Relaxed structures: F-43m GaP(110) on Fm-3m CaF2(110)

1 cell of GaP(110) on 1 of CaF2(110), with [1-10] along [1-10]; the film is strained by −0.1% and −0.1% in the plane and +0.2% along its normal. The learned potential PET-MAD placed the film on the substrate, for up to three pairs of terminations. DFT then relaxed up to 6 Å on each side of the interface, with the rest of the substrate held and the rest of the film rigid, and the same atoms of each slab alone.

The interface (10 Ca, 20 F, 10 Ga and 10 P atoms), relaxed in r2SCAN+rVV10:
50
Lattice="3.8374 0 0 0 5.4269 0 0 0 50.4" pbc="T T F"
F 0.003 1.426 6.587
F 0.003 4 6.595
Ca 1.921 2.713 6.774
Ca 0.001 0 8.446
F 1.921 1.349 8.549
F 1.921 4.078 8.55
F 0.001 1.355 10.432
F 0.001 4.071 10.433
Ca 1.919 2.713 10.468
Ca 0 0 12.362
F 1.919 1.357 12.362
F 1.919 4.07 12.362
F 0 1.357 14.281
Ca 1.919 2.713 14.281
F 0 4.07 14.281
Ca 0 0 16.2
F 1.919 1.357 16.2
F 1.919 4.07 16.2
F 0 1.357 18.118
Ca 1.919 2.713 18.118
F 0 4.07 18.118
F 1.918 4.079 19.995
Ca 3.837 5.418 20.042
F 1.918 1.358 20.084
F 3.837 4.015 21.829
Ca 1.918 2.744 21.948
F 3.836 1.337 22.145
F 1.918 4.233 23.563
Ca 3.836 5.309 23.935
F 1.917 1.197 24.612
P 3.836 3.437 26.148
Ga 1.917 2.177 26.385
P 1.917 0.608 28.129
Ga 3.835 4.67 28.137
Ga 1.916 1.965 30.067
P 3.834 3.323 30.069
P 1.915 0.608 31.991
Ga 3.833 4.676 31.99
Ga 1.914 1.962 33.915
P 3.834 3.321 33.916
P 1.915 0.608 35.841
Ga 3.833 4.676 35.841
Ga 1.914 1.962 37.766
P 3.834 3.321 37.767
P 1.918 0.633 39.706
Ga 3.837 4.693 39.666
P 0.001 3.324 41.598
Ga 1.921 1.966 41.684
Ga 3.834 5.061 43.136
P 1.916 0.77 43.736

The strained slab of F-43m GaP(110) alone (10 Ga and 10 P atoms), relaxed in r2SCAN+rVV10:
20
Lattice="3.8374 0 0 0 5.4269 0 0 0 30.72" pbc="T T F"
P 3.828 3.475 6.503
Ga 1.908 2.339 7.103
P 1.913 0.602 8.642
Ga 3.832 4.671 8.555
P 3.829 3.337 10.532
Ga 1.911 1.971 10.572
P 1.908 0.6 12.472
Ga 3.825 4.668 12.471
Ga 1.907 1.954 14.397
P 3.826 3.313 14.397
P 1.908 0.6 16.323
Ga 3.825 4.668 16.322
Ga 1.907 1.954 18.247
P 3.826 3.313 18.248
Ga 3.83 4.685 20.147
P 1.91 0.625 20.187
P 3.832 3.316 22.079
Ga 1.913 1.958 22.166
Ga 3.826 5.053 23.617
P 1.909 0.762 24.217
